Relaxed point defects in W3Mg2O8 (P63mc)

Each is one defect in a periodic cell, named by the atoms that it adds and removes. Nearby atoms may have rearranged, and its site needn't be the most stable one. Unless it was free, the lattice is the bulk crystal's, which may come from another functional.

Mg in place of one O atom (Mg13O47W18, charge +3, atomic moments summing to 1 μB), loosely relaxed in r2SCAN:
78
Lattice="0 0 9.9552 8.6553 4.9971 0 0 9.9943 0" pbc="T T T"
Mg 0.015 3.352 0.046
Mg 2.894 1.678 0.18
Mg 0.001 6.689 0.181
Mg 5.766 6.677 0.183
O 4.323 5.844 1.348
O 0 8.35 1.348
O 4.331 10.843 1.348
O 1.462 0.862 1.36
O 2.886 3.328 1.352
O 1.425 5.858 1.353
O 7.194 5.858 1.362
O 5.771 8.323 1.365
O 7.234 10.855 1.364
O 5.774 3.347 1.49
O 2.888 8.349 1.49
W 0.003 1.562 2.52
W 1.557 4.246 2.519
W 4.131 4.284 2.52
W 7.401 4.297 2.523
W 2.876 6.459 2.52
W 7.111 9.24 2.521
W 1.255 9.294 2.521
W 4.52 9.285 2.523
W 5.774 11.458 2.522
O 1.342 2.575 3.696
O 0.001 4.898 3.696
O 5.753 4.885 3.66
O 1.541 7.594 3.659
O 4.207 7.564 3.659
O 7.312 7.571 3.697
O 2.904 9.886 3.658
O 4.446 12.554 3.658
O 7.112 12.588 3.658
O 2.831 4.984 3.947
O 8.654 5.09 3.945
O 5.839 9.97 3.944
Mg 0 6.706 4.496
Mg 5.744 6.665 4.495
Mg 2.906 11.665 4.496
Mg 0 3.348 5.007
Mg 5.769 3.349 5.116
Mg 2.885 8.344 5.116
O 4.346 4.181 6.321
O 7.201 4.166 6.322
O 2.894 6.697 6.321
O 1.452 9.163 6.319
O 4.309 9.176 6.321
O 5.762 11.692 6.319
O 0 1.74 6.375
O 1.393 4.153 6.375
O 7.261 9.15 6.375
O 2.875 1.689 6.474
O 0 6.667 6.474
O 5.782 6.687 6.474
W 2.943 3.572 7.525
W 7.377 5.687 7.525
W 1.665 5.784 7.524
W 4.165 5.753 7.503
W 0.001 8.534 7.502
W 5.713 8.568 7.525
W 1.28 10.683 7.525
W 4.491 10.75 7.502
W 6.991 10.784 7.525
Mg 8.653 8.345 7.553
O 1.445 2.515 8.668
O 4.196 2.467 8.679
O 0.001 5.017 8.668
O 5.795 5.154 8.682
O 1.335 7.423 8.679
O 4.461 7.464 8.682
O 7.211 7.511 8.667
O 2.861 10.151 8.682
O 7.321 12.419 8.682
O 2.927 5.038 8.951
O 0.001 9.963 8.951
O 5.729 10.036 8.951
Mg 5.771 3.349 9.483
Mg 2.886 8.345 9.483

Mg in place of one O atom (Mg13O47W18, charge -1, atomic moments summing to 0.9 μB), loosely relaxed in r2SCAN:
78
Lattice="0 0 9.9552 8.6553 4.9971 0 0 9.9943 0" pbc="T T T"
Mg 2.872 1.66 0.141
Mg 5.767 6.663 0.12
Mg 8.653 11.665 0.129
O 2.865 3.315 1.315
O 1.433 5.848 1.321
O 4.353 5.82 1.319
O 7.195 5.812 1.278
O 5.784 8.313 1.32
O 4.307 10.825 1.317
O 7.215 10.858 1.315
O 8.613 13.302 1.327
O 1.465 0.868 1.391
O 5.712 3.303 1.413
O 2.951 8.284 1.425
O 8.645 8.409 1.415
W 1.615 4.277 2.495
W 4.129 4.254 2.488
W 7.366 4.277 2.49
W 2.899 6.441 2.495
W 8.604 6.474 2.476
W 1.259 9.233 2.486
W 4.516 9.261 2.498
W 7.029 9.292 2.489
W 5.753 11.453 2.49
O 1.314 2.581 3.66
O 4.424 2.557 3.658
O 5.754 4.862 3.655
O 1.585 7.517 3.659
O 4.237 7.547 3.654
O 7.304 7.602 3.652
O 2.914 9.853 3.659
O 8.651 9.888 3.654
O 7.085 12.564 3.662
O 2.884 4.986 3.938
O 5.768 10.005 3.938
Mg 2.881 1.667 4.449
Mg -0.001 6.665 4.453
Mg 5.774 6.663 4.456
Mg 0.053 9.998 4.869
Mg 0.001 3.355 5.117
Mg 2.908 8.314 5.114
Mg 5.755 13.314 5.124
O 7.323 14.214 6.043
O 0.014 1.563 6.059
O 1.373 9.21 6.073
O 1.426 4.159 6.308
O 4.342 4.151 6.304
O 2.893 6.678 6.306
O 4.317 9.148 6.308
O 7.231 9.158 6.303
O 5.767 11.677 6.307
O 0.004 6.665 6.43
O 5.776 6.661 6.428
O 2.888 11.66 6.431
W 2.88 3.542 7.491
W 1.633 5.732 7.49
W 4.153 5.716 7.488
W 7.421 5.713 7.498
W 5.782 8.538 7.488
W 0.005 8.562 7.505
W 1.247 10.711 7.512
W 4.508 10.714 7.491
W 7.03 10.729 7.489
O 4.225 2.438 8.635
O 0.001 5.115 8.631
O 4.431 7.436 8.631
O 1.569 2.457 8.663
O 5.748 5.127 8.654
O 1.346 7.407 8.662
O 7.089 7.453 8.655
O 2.914 10.123 8.668
O 7.314 12.407 8.657
O 2.891 4.997 8.929
O 5.775 9.993 8.929
O 0.002 0.001 8.963
Mg 5.777 3.336 9.414
Mg 2.884 8.328 9.424
Mg 8.654 8.324 9.417

Mg in place of one W atom (Mg13O48W17, charge -2), loosely relaxed in r2SCAN:
78
Lattice="0 0 9.9552 8.6553 4.9971 0 0 9.9943 0" pbc="T T T"
Mg 2.826 1.698 0.129
Mg 5.772 6.755 0.215
Mg 8.577 11.609 0.214
O 4.25 10.873 1.177
O 2.912 3.339 1.303
O 1.439 5.832 1.325
O 7.206 5.83 1.325
O 4.337 5.851 1.3
O 1.447 10.8 1.301
O 8.639 13.303 1.298
O 0.132 3.255 1.428
O 5.749 3.353 1.423
O 2.856 8.332 1.423
O 5.727 8.365 1.41
O 7.163 10.849 1.418
W 4.49 9.359 2.431
W 5.677 11.42 2.43
W 0.008 1.432 2.518
W 1.647 4.269 2.52
W 4.156 4.293 2.493
W 2.904 6.464 2.506
Mg 7.314 9.102 2.487
W 1.244 9.242 2.493
W 7.392 14.238 2.505
O 1.398 2.522 3.643
O 4.421 2.595 3.664
O 0.149 4.837 3.701
O 5.773 4.898 3.657
O 7.424 7.443 3.7
O 1.528 7.541 3.659
O 4.195 7.569 3.668
O 2.849 9.865 3.659
O 5.913 9.906 3.729
O 7.082 12.569 3.669
O 2.922 5.018 3.952
O 8.654 14.947 3.95
Mg 5.789 6.719 4.402
Mg 2.918 11.639 4.431
Mg 8.614 11.612 4.402
Mg 0.002 3.327 5.056
Mg 5.771 3.34 5.07
Mg 2.875 8.322 5.07
O 1.415 4.16 6.306
O 4.334 4.169 6.296
O 7.178 4.161 6.306
O 2.869 6.69 6.306
O 8.643 6.684 6.304
O 1.439 9.15 6.295
O 4.31 9.164 6.271
O 7.217 9.157 6.285
O 5.757 11.67 6.27
O 2.872 1.671 6.409
O 5.758 6.667 6.41
O 8.644 11.666 6.41
W 1.244 0.726 7.466
W 2.877 3.553 7.465
W 1.611 5.732 7.477
W 4.136 5.735 7.478
W 7.381 5.73 7.477
W 5.76 8.546 7.461
W 4.499 10.726 7.46
W 7.018 10.725 7.461
W 8.639 13.538 7.477
O 1.533 2.444 8.615
O 4.206 2.448 8.605
O 5.756 5.138 8.633
O 1.312 7.434 8.633
O 4.42 7.449 8.628
O 7.093 7.445 8.634
O 2.866 10.121 8.606
O 8.638 10.121 8.636
O 7.297 12.434 8.627
O 2.874 4.999 8.913
O 8.646 5.002 8.913
O 5.76 9.999 8.896
Mg 5.747 3.342 9.436
Mg 2.863 8.341 9.436
Mg 8.645 8.332 9.461

Mg in place of one W atom (Mg13O48W17, charge -1, atomic moments summing to 0.9 μB), loosely relaxed in r2SCAN:
78
Lattice="0 0 9.9552 8.6553 4.9971 0 0 9.9943 0" pbc="T T T"
Mg 2.829 1.696 0.123
Mg 5.773 6.732 0.188
Mg 8.598 11.62 0.187
O 4.243 10.876 1.237
O 2.911 3.332 1.307
O 1.431 5.832 1.326
O 7.202 5.838 1.326
O 4.336 5.855 1.301
O 1.453 10.802 1.308
O 8.635 13.303 1.3
O 0.116 3.264 1.423
O 5.752 3.346 1.423
O 2.863 8.334 1.424
O 5.686 8.369 1.417
O 7.139 10.88 1.421
W 4.473 9.317 2.43
W 5.707 11.455 2.429
W 0.006 1.439 2.518
W 1.642 4.268 2.519
W 4.147 4.301 2.487
W 2.893 6.458 2.503
Mg 7.323 9.096 2.509
W 1.233 9.244 2.487
W 7.393 14.251 2.502
O 1.392 2.525 3.64
O 4.435 2.569 3.642
O 2.877 9.864 3.639
O 0.137 4.847 3.698
O 5.768 4.885 3.654
O 7.409 7.45 3.698
O 1.537 7.551 3.656
O 4.204 7.577 3.655
O 5.864 9.938 3.71
O 7.08 12.557 3.656
O 2.918 5.015 3.949
O 0 9.955 3.947
Mg 5.788 6.701 4.417
Mg 2.907 11.646 4.44
Mg 8.629 11.621 4.417
Mg 0.003 3.327 5.065
Mg 5.772 3.342 5.083
Mg 2.875 8.318 5.084
O 1.418 4.157 6.305
O 4.335 4.167 6.292
O 7.183 4.162 6.303
O 2.871 6.686 6.303
O 8.647 6.684 6.303
O 1.442 9.15 6.292
O 4.311 9.161 6.277
O 7.218 9.156 6.291
O 5.76 11.67 6.276
O 2.877 1.667 6.409
O 5.76 6.668 6.414
O 8.644 11.664 6.414
W 1.247 0.725 7.466
W 2.88 3.55 7.465
W 1.614 5.728 7.476
W 4.136 5.732 7.476
W 7.386 5.73 7.476
W 5.761 8.543 7.465
W 4.502 10.725 7.464
W 7.021 10.724 7.465
W 8.642 13.539 7.476
O 1.541 2.439 8.614
O 4.212 2.441 8.611
O 5.76 5.14 8.633
O 1.312 7.431 8.632
O 4.424 7.447 8.631
O 7.093 7.446 8.638
O 2.875 10.121 8.611
O 8.637 10.121 8.639
O 7.301 12.431 8.63
O 2.877 4.997 8.914
O 8.649 5.001 8.915
O 5.76 9.998 8.904
Mg 0.002 3.328 9.447
Mg 5.75 3.348 9.421
Mg 2.86 8.335 9.422

W in place of one O atom (Mg12O47W19, charge +2), loosely relaxed in r2SCAN:
78
Lattice="0 0 9.9552 8.6553 4.9971 0 0 9.9943 0" pbc="T T T"
Mg 5.826 6.634 0.137
Mg 0.004 6.725 0.136
Mg 2.837 11.631 0.135
O 2.825 3.305 1.266
O 4.385 5.79 1.267
O 1.453 5.897 1.267
O 5.835 8.303 1.267
O 4.276 10.788 1.266
O 7.208 10.896 1.267
O 5.706 3.293 1.408
O 0.003 3.41 1.41
O 2.954 8.29 1.409
O 1.424 0.822 1.461
O 7.24 5.816 1.459
O 0.002 8.357 1.458
W 4.107 4.234 2.437
W 1.618 4.323 2.438
W 2.938 6.436 2.438
W 4.552 9.232 2.438
W 7.044 9.32 2.437
W 5.722 11.433 2.437
W 0.003 1.562 2.594
W 1.353 9.215 2.593
W 7.306 14.211 2.596
O 1.351 2.661 3.649
O 5.68 4.837 3.649
O 0.003 4.912 3.607
O 1.63 7.497 3.649
O 4.255 7.539 3.607
O 7.308 7.657 3.649
O 2.98 9.833 3.649
O 4.405 12.536 3.607
O 7.03 12.494 3.65
O 2.888 4.998 3.881
O 5.772 9.995 3.88
Mg 2.897 1.672 4.411
Mg 0.003 6.652 4.411
Mg 5.763 6.669 4.411
W 0.002 0.002 4.478
Mg 5.677 3.277 5.081
Mg 0.002 3.442 5.08
Mg 2.982 8.274 5.08
O 0.004 1.582 6.106
O 7.288 4.207 6.108
O 1.372 9.207 6.105
O 1.427 4.163 6.288
O 4.339 4.15 6.287
O 2.896 6.679 6.287
O 4.32 9.147 6.288
O 7.232 9.162 6.286
O 5.765 11.676 6.288
O 0.004 6.682 6.392
O 5.79 6.655 6.393
O 2.874 11.653 6.392
W 1.281 0.738 7.463
W 2.886 3.544 7.455
W 1.63 5.726 7.454
W 4.148 5.723 7.456
W 7.384 5.735 7.463
W 0.005 8.522 7.462
W 5.776 8.542 7.456
W 4.513 10.72 7.455
W 7.032 10.724 7.455
O 1.506 2.415 8.581
O 4.178 2.412 8.616
O 5.818 5.091 8.576
O 0.003 5.175 8.617
O 4.485 7.408 8.619
O 7.158 7.412 8.578
O 1.344 7.487 8.578
O 2.845 10.09 8.581
O 7.319 12.485 8.577
O 2.888 4.998 8.895
O 0.005 9.995 8.894
O 5.774 9.995 8.895
Mg 0.005 3.384 9.413
Mg 2.934 8.304 9.413
Mg 5.73 13.301 9.411

W in place of one O atom (Mg12O47W19, charge +4), loosely relaxed in r2SCAN:
78
Lattice="0 0 9.9552 8.6553 4.9971 0 0 9.9943 0" pbc="T T T"
Mg 0.003 6.664 0.07
Mg 5.777 6.667 0.07
O 2.905 3.228 1.242
O 1.537 10.872 1.238
O 4.304 5.847 1.288
O 5.755 8.322 1.284
O 7.214 10.85 1.284
O 8.639 13.347 1.287
O 5.752 3.355 1.439
O 2.861 8.34 1.443
O 8.6 8.367 1.401
O 4.199 10.899 1.378
O 7.15 5.811 1.453
O 1.425 5.898 1.462
W 4.519 9.222 2.435
W 5.813 11.468 2.432
W 7.351 4.257 2.453
W 4.114 4.356 2.493
W 2.865 6.506 2.451
W 1.18 9.261 2.503
W 7.01 9.283 2.493
W 0.085 1.654 2.561
W 1.5 4.084 2.564
W 2.579 1.842 2.697
O 5.664 4.87 3.634
O 4.163 7.616 3.631
O 7.317 7.601 3.648
O 1.499 7.653 3.638
O 4.301 12.47 3.639
O 7.032 12.576 3.625
O 8.615 9.844 3.652
O 2.894 10.032 3.654
O 2.707 5.084 3.879
O 8.491 5.114 3.884
O 5.717 10.029 3.91
Mg 5.749 6.684 4.475
Mg 8.63 11.662 4.474
Mg 4.192 10.913 5.003
Mg 5.791 3.424 5.189
Mg 2.819 8.275 5.19
Mg 8.608 8.358 5.22
O 4.312 9.24 6.243
O 5.7 11.643 6.242
O 1.426 4.174 6.261
O 4.327 4.188 6.255
O 7.21 4.176 6.282
O 2.877 6.667 6.281
O 8.643 6.677 6.261
O 1.427 9.158 6.26
O 7.18 9.185 6.309
O 5.753 6.688 6.414
O 2.947 11.633 6.422
O 8.632 11.668 6.414
W 1.258 0.736 7.417
W 2.883 3.552 7.417
W 1.617 5.724 7.458
W 4.134 5.727 7.467
W 7.393 5.741 7.457
W 5.747 8.541 7.482
W 7.023 10.751 7.482
W 8.652 13.549 7.466
W 4.503 10.732 7.586
O 1.554 2.441 8.569
O 4.241 2.459 8.626
O 5.768 5.15 8.624
O 1.314 7.427 8.625
O 4.422 7.445 8.613
O 7.088 7.449 8.616
O 2.882 10.096 8.627
O 8.638 10.135 8.618
O 7.308 12.444 8.616
O 0.014 0.036 8.89
O 2.866 4.975 8.894
O 5.81 9.978 8.956
Mg 0.001 3.336 9.333
Mg 5.778 3.371 9.383
Mg 2.86 8.31 9.383
Mg 2.878 1.674 9.854

W in place of one O atom (Mg12O47W19, charge +6, atomic moments summing to 1.8 μB), loosely relaxed in r2SCAN:
78
Lattice="0 0 9.9552 8.6553 4.9971 0 0 9.9943 0" pbc="T T T"
Mg 5.803 6.681 0.132
W 0.192 3.439 0.208
Mg 0.01 6.697 0.215
Mg 2.92 11.649 0.211
O 4.394 5.868 1.342
O 7.123 5.772 1.378
O 0.023 8.317 1.369
O 5.674 8.278 1.381
O 1.51 10.768 1.409
O 4.329 10.853 1.366
O 7.195 10.918 1.417
O 3.014 3.361 1.464
O 1.534 5.927 1.467
O 2.892 8.334 1.501
O 5.775 13.325 1.5
W 1.292 4.076 2.352
W 8.57 6.607 2.42
W 7.121 9.113 2.418
W 4.24 4.32 2.527
W 2.978 6.511 2.529
W 1.276 9.264 2.541
W 4.5 9.311 2.523
W 5.77 11.463 2.545
W 7.425 14.233 2.522
O 1.312 2.55 3.601
O 8.633 9.856 3.6
O 2.791 4.944 3.743
O 5.739 4.869 3.671
O 4.202 7.535 3.671
O 7.293 7.542 3.677
O 1.565 7.594 3.652
O 2.934 9.873 3.675
O 4.473 12.549 3.651
O 7.129 12.595 3.675
O 0.048 0.118 3.885
O 5.901 9.975 3.884
Mg 2.896 1.678 4.509
Mg 0.016 6.669 4.508
Mg 5.755 6.654 4.548
Mg 8.647 8.325 5.02
Mg 2.87 8.344 5.164
Mg 5.779 13.304 5.164
O 4.314 4.153 6.298
O 2.869 6.655 6.299
O 1.432 9.139 6.324
O 4.301 9.153 6.318
O 5.749 11.661 6.326
O 7.194 14.137 6.319
O 0 1.711 6.391
O 1.361 4.116 6.442
O 7.252 9.138 6.392
O 2.852 1.677 6.487
O 5.776 6.665 6.49
O 8.65 11.623 6.487
W 2.96 3.559 7.529
W 4.166 5.735 7.515
W 7.369 5.652 7.533
W 1.678 5.778 7.53
W 5.695 8.55 7.534
W 1.261 10.635 7.536
W 4.465 10.721 7.51
W 6.958 10.763 7.538
W 8.633 13.494 7.511
Mg 8.602 8.297 7.559
O 4.165 2.455 8.695
O 5.785 5.123 8.673
O 1.325 7.374 8.697
O 4.445 7.444 8.674
O 7.19 7.48 8.679
O 2.838 10.147 8.701
O 7.322 12.373 8.703
O 1.38 2.49 8.82
O 8.619 9.942 8.825
O 2.938 5.025 8.964
O 5.695 10.022 8.963
O 8.644 14.909 8.962
Mg 2.878 8.329 9.468
Mg 5.768 13.318 9.468

W in place of one O atom (Mg12O47W19, charge -2), loosely relaxed in r2SCAN:
78
Lattice="0 0 9.9552 8.6553 4.9971 0 0 9.9943 0" pbc="T T T"
Mg 2.807 1.62 0.145
Mg 5.825 6.632 0.148
Mg 0 6.756 0.145
O 2.835 3.299 1.278
O 4.376 5.789 1.274
O 1.446 5.877 1.281
O 5.831 8.311 1.271
O 4.29 10.801 1.28
O 7.216 10.887 1.278
O 0.004 3.399 1.427
O 2.961 8.285 1.426
O 5.715 13.289 1.428
O 1.467 0.854 1.511
O 7.186 5.846 1.473
O 8.652 13.298 1.511
W 4.119 4.235 2.457
W 1.618 4.296 2.464
W 2.926 6.431 2.455
W 4.551 9.243 2.456
W 7.048 9.306 2.458
W 5.745 11.441 2.463
W 7.368 4.272 2.646
W 8.641 6.474 2.646
W 1.305 9.244 2.657
O 0.002 4.953 3.619
O 4.313 7.505 3.605
O 4.367 12.512 3.617
O 1.346 2.693 3.696
O 5.648 4.821 3.678
O 1.676 7.458 3.68
O 7.303 7.688 3.678
O 3.036 9.812 3.678
O 6.999 12.48 3.695
O 2.892 4.991 3.898
O 5.779 9.993 3.901
Mg 5.845 6.618 4.432
Mg 0.005 6.73 4.419
Mg 2.829 11.624 4.419
W 0.074 9.952 4.865
Mg 5.657 3.275 5.087
Mg 3.049 8.233 5.065
Mg 8.649 8.453 5.089
O 1.546 9.107 6.025
O 7.121 4.197 6.125
O 8.576 6.723 6.127
O 4.31 4.144 6.307
O 1.422 4.177 6.299
O 2.905 6.659 6.302
O 4.344 9.145 6.302
O 7.222 9.186 6.315
O 5.75 11.669 6.301
O 0.002 6.653 6.4
O 5.745 6.677 6.414
O 2.898 11.665 6.399
W 7.364 5.739 7.446
W 0.028 8.559 7.403
W 1.262 10.693 7.407
W 2.86 3.537 7.494
W 1.624 5.732 7.49
W 4.139 5.709 7.503
W 5.778 8.55 7.501
W 4.502 10.718 7.491
W 7.022 10.748 7.494
O 1.516 2.431 8.619
O 4.199 2.428 8.64
O 1.336 7.446 8.63
O 4.437 7.435 8.642
O 7.101 7.451 8.647
O 2.878 10.111 8.637
O 8.646 10.141 8.64
O 7.308 12.461 8.623
O 5.751 5.117 8.652
O 2.869 4.99 8.94
O 0.007 9.992 8.866
O 5.768 10.01 8.938
Mg 5.755 3.328 9.431
Mg 2.885 8.328 9.431
Mg 8.651 8.344 9.43

W in place of one O atom (Mg12O47W19, charge +1, atomic moments summing to 0.9 μB), loosely relaxed in r2SCAN:
78
Lattice="0 0 9.9552 8.6553 4.9971 0 0 9.9943 0" pbc="T T T"
Mg 5.823 6.636 0.136
Mg 0.004 6.72 0.135
Mg 2.841 11.633 0.135
O 2.839 3.309 1.267
O 4.375 5.8 1.267
O 1.45 5.884 1.268
O 5.822 8.307 1.268
O 4.286 10.797 1.268
O 7.212 10.882 1.268
O 5.712 3.298 1.411
O 0.003 3.402 1.412
O 7.214 5.833 1.448
O 0.003 8.326 1.448
O 2.948 8.294 1.412
O 1.451 0.837 1.452
W 4.115 4.246 2.443
W 1.621 4.31 2.444
W 2.926 6.437 2.444
W 4.543 9.241 2.444
W 7.039 9.308 2.443
W 5.735 11.436 2.443
W 0.003 1.526 2.584
W 7.336 4.235 2.583
W 1.323 9.233 2.584
O 4.404 2.542 3.606
O 0.002 4.912 3.606
O 4.255 7.539 3.606
O 1.353 2.655 3.655
O 5.683 4.84 3.654
O 1.626 7.498 3.654
O 7.307 7.652 3.654
O 2.976 9.837 3.655
O 7.034 12.495 3.654
O 2.888 4.997 3.888
O 5.773 9.995 3.886
Mg 2.891 1.669 4.407
Mg 0.002 6.659 4.406
Mg 5.768 6.666 4.406
W 0.002 9.994 4.579
Mg 5.679 3.278 5.069
Mg 0.002 3.44 5.069
Mg 2.981 8.276 5.069
O 0.005 1.614 6.066
O 7.259 4.19 6.069
O 1.401 9.19 6.066
O 4.335 4.148 6.288
O 1.427 4.169 6.289
O 2.901 6.677 6.288
O 4.325 9.144 6.288
O 7.233 9.167 6.287
O 5.76 11.674 6.288
O 0.004 6.679 6.391
O 5.788 6.657 6.391
O 2.877 11.654 6.392
W 7.392 5.73 7.448
W 0.004 8.532 7.448
W 1.272 10.727 7.45
W 2.882 3.543 7.459
W 1.631 5.731 7.458
W 4.153 5.721 7.459
W 5.78 8.54 7.459
W 4.51 10.717 7.459
W 7.031 10.729 7.459
O 1.517 2.418 8.591
O 5.81 5.1 8.589
O 0.004 5.162 8.614
O 4.473 7.415 8.615
O 7.146 7.416 8.588
O 1.341 7.476 8.588
O 2.854 10.098 8.59
O 4.19 12.412 8.614
O 7.323 12.474 8.589
O 2.889 4.999 8.899
O 0.005 9.996 8.883
O 5.774 9.995 8.9
Mg 0.004 3.369 9.415
Mg 2.921 8.312 9.416
Mg 5.743 13.309 9.415

W in place of one O atom (Mg12O47W19, charge +3, atomic moments summing to 1 μB), loosely relaxed in r2SCAN:
78
Lattice="0 0 9.9552 8.6553 4.9971 0 0 9.9943 0" pbc="T T T"
Mg 0.006 6.664 0.085
Mg 5.778 6.664 0.084
O 1.514 0.876 1.221
O 2.892 3.254 1.222
O 4.302 5.856 1.285
O 5.756 8.326 1.288
O 7.211 10.848 1.289
O 8.626 13.344 1.284
O 5.748 3.346 1.443
O 7.164 5.816 1.386
O 1.429 5.886 1.393
O 2.868 8.346 1.441
O 8.592 8.37 1.428
O 4.201 10.902 1.372
W 2.863 6.49 2.448
W 4.515 9.229 2.442
W 5.806 11.469 2.442
W 4.113 4.348 2.5
W 7.358 4.273 2.451
W 1.182 9.264 2.503
W 7.009 9.282 2.502
W 0.055 1.608 2.564
W 1.524 4.14 2.566
W 2.538 1.869 2.674
O 5.689 4.876 3.641
O 1.507 7.632 3.641
O 4.172 7.625 3.636
O 7.028 12.566 3.635
O 7.309 7.599 3.662
O 8.616 9.857 3.662
O 2.898 10.033 3.66
O 4.304 12.467 3.652
O 2.76 5.072 3.906
O 8.534 5.072 3.909
O 5.714 10.03 3.923
Mg 5.74 6.684 4.464
Mg 8.626 11.675 4.464
Mg 4.173 10.922 4.99
Mg 5.788 3.423 5.162
Mg 2.817 8.276 5.161
Mg 8.617 8.353 5.197
O 4.309 9.24 6.246
O 5.697 11.644 6.245
O 1.425 4.171 6.264
O 4.332 4.183 6.261
O 7.203 4.173 6.284
O 2.876 6.673 6.283
O 8.644 6.679 6.263
O 1.433 9.154 6.264
O 7.185 9.182 6.306
O 5.754 6.689 6.412
O 2.945 11.63 6.432
O 8.629 11.669 6.411
W 1.255 0.733 7.42
W 2.883 3.55 7.418
W 1.614 5.725 7.456
W 4.135 5.73 7.464
W 7.394 5.74 7.457
W 5.749 8.542 7.48
W 7.022 10.747 7.481
W 8.649 13.55 7.464
W 4.505 10.729 7.586
O 1.549 2.442 8.571
O 4.243 2.458 8.629
O 5.766 5.148 8.619
O 1.314 7.43 8.618
O 4.422 7.447 8.61
O 7.091 7.451 8.613
O 2.882 10.095 8.63
O 8.637 10.13 8.614
O 7.306 12.443 8.613
O 0.011 0.032 8.89
O 2.867 4.978 8.888
O 5.811 9.975 8.956
Mg 0 3.336 9.372
Mg 5.78 3.373 9.402
Mg 2.858 8.306 9.4
Mg 2.876 1.675 9.866

W in place of one O atom (Mg12O47W19, charge +7, atomic moments summing to 0.9 μB), loosely relaxed in r2SCAN:
78
Lattice="0 0 9.9552 8.6553 4.9971 0 0 9.9943 0" pbc="T T T"
W 0.161 3.392 0.191
Mg 0.006 6.689 0.213
Mg 5.81 6.659 0.153
Mg 2.914 11.659 0.198
O 7.128 5.713 1.443
O 4.392 5.872 1.355
O 0.022 8.301 1.367
O 5.665 8.286 1.376
O 1.493 10.764 1.396
O 4.307 10.856 1.362
O 7.176 10.943 1.423
O 5.773 3.338 1.505
O 3.013 3.374 1.471
O 1.538 5.945 1.451
O 2.878 8.345 1.499
W 1.296 4.127 2.325
W 8.602 6.723 2.369
W 7.111 9.138 2.401
W 4.236 4.327 2.54
W 2.984 6.524 2.535
W 1.274 9.259 2.527
W 4.484 9.312 2.518
W 5.733 11.463 2.537
W 7.42 14.182 2.544
O 1.304 2.561 3.57
O 1.556 7.614 3.642
O 7.287 7.568 3.638
O 8.633 9.868 3.59
O 5.737 4.866 3.675
O 2.782 4.955 3.744
O 4.197 7.538 3.673
O 2.915 9.878 3.666
O 4.469 12.554 3.661
O 7.129 12.602 3.668
O 8.636 5.143 3.809
O 5.893 9.98 3.872
Mg 2.891 1.682 4.514
Mg 0.025 6.659 4.518
Mg 5.77 6.66 4.554
Mg 8.64 8.339 5.015
Mg 2.878 8.348 5.172
Mg 5.767 13.306 5.182
O 4.321 4.155 6.297
O 2.883 6.653 6.296
O 1.431 9.133 6.311
O 4.314 9.141 6.323
O 5.754 11.652 6.323
O 7.198 14.131 6.316
O 0.001 1.7 6.388
O 1.367 4.118 6.447
O 7.262 9.132 6.421
O 2.857 1.672 6.487
O 5.79 6.666 6.502
O 8.653 11.614 6.49
W 2.972 3.559 7.525
W 7.38 5.637 7.538
W 4.176 5.731 7.521
W 1.698 5.782 7.523
Mg 8.619 8.282 7.547
W 5.693 8.55 7.549
W 1.267 10.623 7.53
W 4.466 10.715 7.515
W 6.95 10.77 7.537
W 8.64 13.487 7.508
O 4.164 2.451 8.694
O 5.796 5.119 8.682
O 1.327 7.363 8.693
O 4.462 7.438 8.686
O 7.235 7.462 8.737
O 2.84 10.142 8.697
O 7.328 12.363 8.703
O 1.377 2.479 8.816
O 8.638 9.906 8.907
O 2.943 5.023 8.964
O 0 9.899 8.963
O 5.695 10.029 8.972
Mg 2.882 8.322 9.46
Mg 5.77 13.308 9.465

W in place of one O atom (Mg12O47W19, charge +5, atomic moments summing to 0.9 μB), loosely relaxed in r2SCAN:
78
Lattice="0 0 9.9552 8.6553 4.9971 0 0 9.9943 0" pbc="T T T"
Mg 5.8 6.659 0.142
Mg 2.943 11.601 0.189
Mg 8.645 11.715 0.206
W 0.302 3.501 0.334
O 3.052 3.315 1.325
O 5.688 8.271 1.325
O 7.135 5.779 1.399
O 4.387 5.86 1.379
O 1.521 5.955 1.424
O 0.015 8.328 1.367
O 1.532 10.765 1.401
O 4.34 10.845 1.364
O 7.19 10.919 1.385
O 2.889 8.34 1.503
O 5.785 13.333 1.504
W 1.471 4.106 2.419
W 8.611 6.634 2.378
W 7.058 9.112 2.395
W 4.168 4.28 2.516
W 2.941 6.495 2.53
W 4.517 9.29 2.523
W 5.78 11.456 2.534
W 7.414 14.231 2.54
W 1.271 9.266 2.551
O 1.339 2.547 3.624
O 0.003 4.822 3.58
O 7.306 7.547 3.642
O 4.447 12.551 3.646
O 5.745 4.862 3.658
O 1.542 7.591 3.654
O 4.211 7.551 3.661
O 2.916 9.869 3.69
O 7.133 12.589 3.674
O 0.023 0.157 3.878
O 2.824 5.068 3.876
O 5.919 10.032 3.903
Mg 0.006 6.613 4.484
Mg 5.755 6.64 4.513
Mg 2.905 11.646 4.517
Mg 8.637 8.331 5.015
Mg 2.872 8.339 5.145
Mg 5.76 13.317 5.141
O 4.3 4.144 6.305
O 7.182 4.146 6.313
O 2.856 6.661 6.311
O 1.428 9.148 6.321
O 4.299 9.145 6.313
O 5.75 11.66 6.321
O 8.649 6.72 6.406
O 7.258 9.129 6.404
O 2.846 1.674 6.494
O 1.348 4.111 6.454
O 5.766 6.66 6.476
O 8.643 11.621 6.48
W 2.944 3.554 7.539
W 4.152 5.731 7.51
W 7.359 5.655 7.532
W 1.663 5.774 7.537
W 5.694 8.542 7.535
W 1.249 10.639 7.541
W 4.469 10.714 7.501
W 6.955 10.757 7.539
W 8.625 13.5 7.5
Mg 8.598 8.298 7.626
O 4.17 2.441 8.68
O 5.772 5.113 8.671
O 1.315 7.387 8.69
O 4.435 7.434 8.669
O 7.16 7.465 8.677
O 2.837 10.128 8.689
O 7.308 12.384 8.689
O 1.389 2.499 8.845
O 8.63 9.959 8.832
O 2.931 5.027 8.97
O 5.688 10.018 8.961
O 8.632 14.906 8.961
Mg 2.876 8.317 9.481
Mg 5.753 13.312 9.483
